Relaxed surfaces of CuMg2AlTe4 (I-4)

Miller indices refer to the conventional cell with roughly a = 6.2 Å, c = 12.3 Å. A slab's termination, or an adsorbate's site, needn't be the most stable one. Unless it was free, the lattice is the bulk crystal's, which may come from another functional.

A (102) slab (5 Al, 5 Cu, 10 Mg and 20 Te atoms), relaxed in r2SCAN with the first 8 atoms held:
40
Lattice="6.2753 0 0 0 17.6306 0 0 0 23.3504" pbc="T T F"
Te 1.561 0.063 11.567
Al 3.138 2.174 11.692
Te 1.723 4.401 11.703
Cu 3.138 6.582 11.692
Mg 3.138 10.989 11.692
Te 1.415 13.204 11.715
Mg 3.138 15.397 11.692
Te 1.577 8.659 11.783
Te 1.256 0.011 6.929
Te 1.513 4.542 7.133
Te 1.657 8.81 7.096
Te 1.356 13.09 7.279
Mg 2.654 2.088 7.835
Mg 2.607 15.479 7.837
Al 2.709 6.663 7.945
Cu 2.616 10.999 7.943
Cu 0.257 17.58 9.296
Mg 0.094 8.915 9.391
Te 4.681 11.094 9.4
Al 6.239 13.227 9.446
Mg 6.251 4.338 9.497
Te 4.867 15.488 9.492
Te 4.754 1.995 9.588
Te 4.668 6.656 9.591
Te 4.765 6.58 13.741
Te 4.535 2.156 13.909
Al 6.244 8.741 13.902
Te 4.892 11.02 13.9
Cu 0.187 13.154 14.021
Te 4.733 15.197 13.978
Mg 6.267 17.607 13.951
Mg 0.118 4.254 14.061
Cu 2.549 2.114 15.507
Mg 2.678 11.017 15.514
Al 2.641 15.378 15.485
Mg 2.691 6.407 15.555
Te 1.292 8.739 16.163
Te 1.417 13.292 16.306
Te 1.549 17.538 16.259
Te 1.463 4.189 16.425

A (101) slab (3 Al, 3 Cu, 6 Mg and 12 Te atoms), relaxed in r2SCAN with the first 11 atoms held:
24
Lattice="6.2753 0 0 -3.1376 6.9408 0 0 0 30.4093" pbc="T T F"
Te 1.577 6.103 11.481
Cu 3.138 4.104 12.054
Te 1.723 2.039 12.757
Al 0 6.865 13.454
Te -1.577 4.824 14.005
Mg 0 2.686 14.853
Te 4.553 0.613 15.571
Mg 3.138 5.447 16.252
Te 1.577 3.266 17.079
Cu 3.138 1.267 17.652
Te -1.415 6.143 18.355
Te 1.846 4.994 7.141
Te 1.54 0.806 8.296
Al 2.705 3.083 8.46
Mg 0.053 5.637 9.089
Te -1.575 3.509 10.072
Mg 0.043 1.27 10.575
Al -0.015 4.034 18.983
Te 4.77 1.928 19.62
Mg -2.988 6.778 20.576
Te 1.507 4.648 21.079
Mg 2.761 2.188 21.475
Cu -0.206 5.95 22.216
Te 1.279 0.554 23.023

A (103) slab (3 Al, 3 Cu, 6 Mg and 12 Te atoms), relaxed in r2SCAN with the first 10 atoms held:
24
Lattice="6.2753 0 0 -3.1376 11.2665 0 0 0 24.2495" pbc="T T F"
Te 1.723 3.882 10.193
Cu 3.138 6.024 10.608
Te 1.577 8.043 11.104
Mg 3.138 10.346 11.47
Te 4.553 1.247 11.926
Mg 0 3.402 12.333
Te -1.577 5.679 12.659
Al 0 7.725 13.195
Te -1.415 9.906 13.641
Cu 3.138 0.781 14.057
Te 4.343 2.129 7.432
Cu 6.084 0.678 8.231
Te 4.221 6.444 8.187
Mg -0.558 4.243 8.599
Mg -0.479 8.2 9.331
Te -1.458 10.811 9.26
Al 3.164 1.706 9.73
Te 1.551 2.81 14.536
Mg 3.121 5.176 15.041
Mg 2.694 9.596 15.3
Te 1.285 7.281 15.421
Al -0.576 2.678 16.053
Te 4.484 0.447 16.293
Te 4.741 4.666 17.182
